Relaxed structures: In0.5625Ga0.4375As0.8125Sb0.1875/Al0.375Ga0.625Sb on GaSb(001)

Each layer is strained to the substrate's lattice, and an alloy is one quasirandom cell.

A superlattice of the two layers (Al9As19Ga24In15Sb29), relaxed in r2SCAN:
96
Lattice="8.6394 0 0 0 8.6394 0 0 0 35.9869" pbc="T T T"
In 4.251 0.005 0.717
Ga 4.352 4.308 0.715
In 8.612 4.331 0.667
In 0.082 8.608 0.658
As 2.24 4.342 2.032
As 6.413 4.265 2.164
Sb 6.513 0.066 2.334
As 2.14 8.604 2.269
In 2.084 2.243 3.604
Ga 6.567 2.32 3.686
In 2.167 6.375 3.707
In 6.47 6.335 3.822
As 8.565 2.323 5.143
Sb 4.399 2.282 5.153
As 4.281 6.336 5.29
As 0.034 6.352 5.275
In 0.037 0.052 6.583
In 4.246 8.581 6.645
Ga 8.631 4.304 6.664
Ga 4.325 4.359 6.745
As 2.147 4.234 7.978
As 6.489 4.337 8.073
As 2.141 0.103 8.176
Sb 6.466 8.622 8.271
Ga 2.176 2.248 9.45
Ga 6.463 2.314 9.534
In 2.167 6.41 9.492
Ga 6.476 6.321 9.582
As 0.027 2.231 10.761
As 4.296 2.308 10.846
As 8.557 6.415 10.882
As 4.406 6.328 10.966
In 0.035 0.03 12.217
In 4.286 0.038 12.256
Ga 4.327 4.273 12.387
In 8.634 4.29 12.399
As 6.393 4.221 13.841
As 2.258 4.329 13.762
As 2.143 8.62 13.765
Sb 6.499 0.108 13.92
In 2.093 2.163 15.243
In 2.178 6.468 15.307
Ga 6.543 2.29 15.367
In 6.456 6.37 15.382
As 8.57 2.204 16.792
As 0.015 6.452 16.844
Sb 4.378 2.181 16.852
As 4.299 6.476 16.894
Al 8.614 0.003 18.087
Ga 0.005 4.324 18.173
Ga 4.333 8.554 18.244
Ga 4.301 4.423 18.276
Sb 2.129 4.334 19.744
Sb 6.498 4.349 19.726
Sb 2.125 8.635 19.681
Sb 6.507 8.61 19.72
Al 2.157 2.148 21.24
Al 6.479 2.158 21.229
Ga 2.129 6.498 21.243
Ga 6.508 6.478 21.269
Sb 4.321 2.164 22.775
Sb 8.635 2.155 22.777
Sb 0.006 6.486 22.807
Sb 4.313 6.479 22.754
Al 0.001 0.008 24.33
Al 0.004 4.313 24.317
Ga 4.318 4.327 24.298
Al 4.32 8.636 24.31
Sb 2.173 4.315 25.843
Sb 6.469 4.317 25.84
Sb 2.165 0 25.855
Sb 6.477 8.638 25.852
Ga 2.168 2.162 27.375
Ga 6.478 2.16 27.372
Ga 2.166 6.472 27.368
Ga 6.48 6.475 27.365
Sb 0.003 2.154 28.899
Sb 4.324 2.154 28.892
Sb 0.002 6.477 28.887
Sb 4.325 6.478 28.881
Ga 4.329 4.321 30.392
Ga 8.636 4.323 30.404
Ga 4.319 8.63 30.405
Al 0.009 8.627 30.454
Sb 2.173 4.321 31.901
Sb 6.474 4.312 31.929
Sb 2.203 8.621 31.976
Sb 6.447 8.628 31.957
Al 2.195 2.187 33.469
Al 6.455 2.158 33.492
Ga 2.209 6.434 33.474
Ga 6.444 6.46 33.464
Sb 0.017 2.152 34.943
Sb 0.002 6.467 34.902
Sb 4.315 2.246 35.058
Sb 4.335 6.389 35.064
